Relaxed structures: TiNi4P2

In TiNi4P2, one P atom in 8 was replaced by As or Te. All runs used one cell of 28 atoms, in which the atoms and the lattice relaxed.

TiNi4P2 (P42/mnm), relaxed in PBEsol (our DFT code):
{"group": "P4_2/mnm", "cell": {"a": 6.745, "c": 3.507}, "sites": [["Ni", "8i", 0.0827, 0.3321, 0.5], ["P", "4f", 0.2212, 0.7788, 0.5], ["Ti", "2a", 0, 0, 0]]}

TiNi4P2 (P42/mnm), relaxed in BEEF-vdW (VASP):
{"group": "P4_2/mnm", "cell": {"a": 6.848, "c": 3.551}, "sites": [["Ni", "8i", 0.0825, 0.3314, 0.5], ["P", "4f", 0.2206, 0.7794, 0.5], ["Ti", "2a", 0, 0, 0]]}

TiNi4P2 (P42/mnm), relaxed in r2SCAN+rVV10 (our DFT code):
{"group": "P4_2/mnm", "cell": {"a": 6.758, "c": 3.502}, "sites": [["Ni", "8i", 0.0824, 0.3318, 0.5], ["P", "4f", 0.2208, 0.7792, 0.5], ["Ti", "2a", 0, 0, 0]]}

TiNi4P2 (P42/mnm), relaxed in HSE06 (our DFT code):
{"group": "P4_2/mnm", "cell": {"a": 6.775, "c": 3.483}, "sites": [["Ni", "8i", 0.0803, 0.3297, 0.5], ["P", "4f", 0.2229, 0.7771, 0.5], ["Ti", "2a", 0, 0, 0]]}

As substituting for P in TiNi4P2 (P42/mnm), 1 in 8, relaxed in r2SCAN (our DFT code):
{"group": "Imm2", "cell": {"a": 7.062, "b": 9.622, "c": 9.61}, "sites": [["As", "2a", 0, 0, 0.2825], ["Ni", "4d", 0, 0.2043, 0.6234], ["Ni", "4d", 0, 0.2175, 0.3754], ["Ni", "4d", 0, 0.2926, 0.1257], ["Ni", "4d", 0, 0.2927, 0.8764], ["Ni", "8e", 0.2419, 0.3733, 0.7046], ["Ni", "8e", 0.2483, 0.124, 0.7928], ["P", "2a", 0, 0, 0.7206], ["P", "2b", 0, 0.5, 0.2219], ["P", "2b", 0, 0.5, 0.7812], ["P", "8e", 0.2489, 0.2218, 0.9997], ["Ti", "2a", 0, 0, 0.9976], ["Ti", "2b", 0, 0.5, 0.4975], ["Ti", "4c", 0.2457, 0.5, 0.0044]]}

As substituting for P in TiNi4P2 (P42/mnm), 1 in 8, relaxed in PBEsol (our DFT code):
{"group": "Imm2", "cell": {"a": 7.057, "b": 9.573, "c": 9.562}, "sites": [["As", "2a", 0, 0, 0.2829], ["Ni", "4d", 0, 0.2052, 0.6232], ["Ni", "4d", 0, 0.2183, 0.3753], ["Ni", "4d", 0, 0.2917, 0.8763], ["Ni", "4d", 0, 0.2918, 0.1255], ["Ni", "8e", 0.2423, 0.3734, 0.7058], ["Ni", "8e", 0.2483, 0.124, 0.7918], ["P", "2a", 0, 0, 0.7205], ["P", "2b", 0, 0.5, 0.2221], ["P", "2b", 0, 0.5, 0.7814], ["P", "8e", 0.2489, 0.2214, 0.9997], ["Ti", "2a", 0, 0, 0.9976], ["Ti", "2b", 0, 0.5, 0.4981], ["Ti", "4c", 0.2456, 0.5, 0.0041]]}

As substituting for P in TiNi4P2 (P42/mnm), 1 in 8, relaxed in BEEF-vdW (VASP):
{"group": "Imm2", "cell": {"a": 7.15, "b": 9.723, "c": 9.713}, "sites": [["As", "2a", 0, 0, 0.2833], ["Ni", "4d", 0, 0.2042, 0.6227], ["Ni", "4d", 0, 0.2183, 0.3754], ["Ni", "4d", 0, 0.2917, 0.1254], ["Ni", "4d", 0, 0.2918, 0.8766], ["Ni", "8e", 0.2414, 0.3736, 0.7051], ["Ni", "8e", 0.2483, 0.1238, 0.7921], ["P", "2a", 0, 0, 0.7204], ["P", "2b", 0, 0.5, 0.2212], ["P", "2b", 0, 0.5, 0.783], ["P", "8e", 0.249, 0.2209, 0.9997], ["Ti", "2a", 0, 0, 0.9971], ["Ti", "2b", 0, 0.5, 0.4975], ["Ti", "4c", 0.2446, 0.5, 0.0048]]}

As substituting for P in TiNi4P2 (P42/mnm), 1 in 8, relaxed in HSE06 (our DFT code):
{"group": "Imm2", "cell": {"a": 7.018, "b": 9.616, "c": 9.595}, "sites": [["As", "2a", 0, 0, 0.2807], ["Ni", "4d", 0, 0.202, 0.6233], ["Ni", "4d", 0, 0.2158, 0.3754], ["Ni", "4d", 0, 0.2929, 0.1261], ["Ni", "4d", 0, 0.2938, 0.8765], ["Ni", "8e", 0.2413, 0.3735, 0.703], ["Ni", "8e", 0.2487, 0.1239, 0.7944], ["P", "2a", 0, 0, 0.7235], ["P", "2b", 0, 0.5, 0.222], ["P", "2b", 0, 0.5, 0.7799], ["P", "8e", 0.249, 0.2239, 0.9998], ["Ti", "2a", 0, 0, 0.9982], ["Ti", "2b", 0, 0.5, 0.4965], ["Ti", "4c", 0.2456, 0.5, 0.004]]}

Te substituting for P in TiNi4P2 (P42/mnm), 1 in 8, relaxed in r2SCAN (our DFT code):
{"group": "Imm2", "cell": {"a": 7.129, "b": 9.685, "c": 9.687}, "sites": [["Ni", "4d", 0, 0.1999, 0.6203], ["Ni", "4d", 0, 0.2303, 0.376], ["Ni", "4d", 0, 0.2911, 0.8784], ["Ni", "4d", 0, 0.2918, 0.127], ["Ni", "8e", 0.2291, 0.3711, 0.7012], ["Ni", "8e", 0.2455, 0.1233, 0.7917], ["P", "2a", 0, 0, 0.7195], ["P", "2b", 0, 0.5, 0.2252], ["P", "2b", 0, 0.5, 0.7878], ["P", "8e", 0.2475, 0.2218, 0.9991], ["Te", "2a", 0, 0, 0.284], ["Ti", "2a", 0, 0, 0.9921], ["Ti", "2b", 0, 0.5, 0.4949], ["Ti", "4c", 0.2357, 0.5, 0.0124]]}

Te substituting for P in TiNi4P2 (P42/mnm), 1 in 8, relaxed in PBEsol (our DFT code):
{"group": "Imm2", "cell": {"a": 7.122, "b": 9.635, "c": 9.631}, "sites": [["Ni", "4d", 0, 0.2006, 0.3801], ["Ni", "4d", 0, 0.2312, 0.6245], ["Ni", "4d", 0, 0.2899, 0.1219], ["Ni", "4d", 0, 0.2912, 0.8733], ["Ni", "8e", 0.2299, 0.3713, 0.2974], ["Ni", "8e", 0.2455, 0.1233, 0.2093], ["P", "2a", 0, 0, 0.2802], ["P", "2b", 0, 0.5, 0.2118], ["P", "2b", 0, 0.5, 0.7743], ["P", "8e", 0.2475, 0.2216, 0.0009], ["Te", "2a", 0, 0, 0.7149], ["Ti", "2a", 0, 0, 0.0071], ["Ti", "2b", 0, 0.5, 0.5042], ["Ti", "4c", 0.2357, 0.5, 0.9885]]}

Te substituting for P in TiNi4P2 (P42/mnm), 1 in 8, relaxed in BEEF-vdW (VASP):
{"group": "Imm2", "cell": {"a": 7.217, "b": 9.785, "c": 9.789}, "sites": [["Ni", "4d", 0, 0.1991, 0.3808], ["Ni", "4d", 0, 0.2313, 0.6244], ["Ni", "4d", 0, 0.2895, 0.1213], ["Ni", "4d", 0, 0.2906, 0.8733], ["Ni", "8e", 0.228, 0.3717, 0.2983], ["Ni", "8e", 0.2454, 0.1231, 0.2091], ["P", "2a", 0, 0, 0.2801], ["P", "2b", 0, 0.5, 0.2085], ["P", "2b", 0, 0.5, 0.7753], ["P", "8e", 0.2477, 0.221, 0.0009], ["Te", "2a", 0, 0, 0.715], ["Ti", "2a", 0, 0, 0.0077], ["Ti", "2b", 0, 0.5, 0.5059], ["Ti", "4c", 0.234, 0.5, 0.9874]]}

Te substituting for P in TiNi4P2 (P42/mnm), 1 in 8, relaxed in r2SCAN+rVV10 (our DFT code):
{"group": "Imm2", "cell": {"a": 7.115, "b": 9.654, "c": 9.653}, "sites": [["Ni", "4d", 0, 0.2005, 0.3798], ["Ni", "4d", 0, 0.2307, 0.6243], ["Ni", "4d", 0, 0.2902, 0.1217], ["Ni", "4d", 0, 0.2912, 0.873], ["Ni", "8e", 0.2293, 0.3712, 0.298], ["Ni", "8e", 0.2456, 0.1233, 0.2089], ["P", "2a", 0, 0, 0.281], ["P", "2b", 0, 0.5, 0.2113], ["P", "2b", 0, 0.5, 0.7751], ["P", "8e", 0.2475, 0.2213, 0.0009], ["Te", "2a", 0, 0, 0.7155], ["Ti", "2a", 0, 0, 0.0077], ["Ti", "2b", 0, 0.5, 0.5047], ["Ti", "4c", 0.2357, 0.5, 0.9881]]}

Te substituting for P in TiNi4P2 (P42/mnm), 1 in 8, relaxed in HSE06 (our DFT code):
{"group": "Imm2", "cell": {"a": 7.07, "b": 9.682, "c": 9.679}, "sites": [["Ni", "4d", 0, 0.1968, 0.3797], ["Ni", "4d", 0, 0.2268, 0.6235], ["Ni", "4d", 0, 0.2903, 0.8725], ["Ni", "4d", 0, 0.2903, 0.1213], ["Ni", "8e", 0.227, 0.3717, 0.3001], ["Ni", "8e", 0.247, 0.1231, 0.2067], ["P", "2a", 0, 0, 0.2772], ["P", "2b", 0, 0.5, 0.2097], ["P", "2b", 0, 0.5, 0.7771], ["P", "8e", 0.2477, 0.2236, 0.0006], ["Te", "2a", 0, 0, 0.7199], ["Ti", "2a", 0, 0, 0.0075], ["Ti", "2b", 0, 0.5, 0.5068], ["Ti", "4c", 0.2351, 0.5, 0.9891]]}
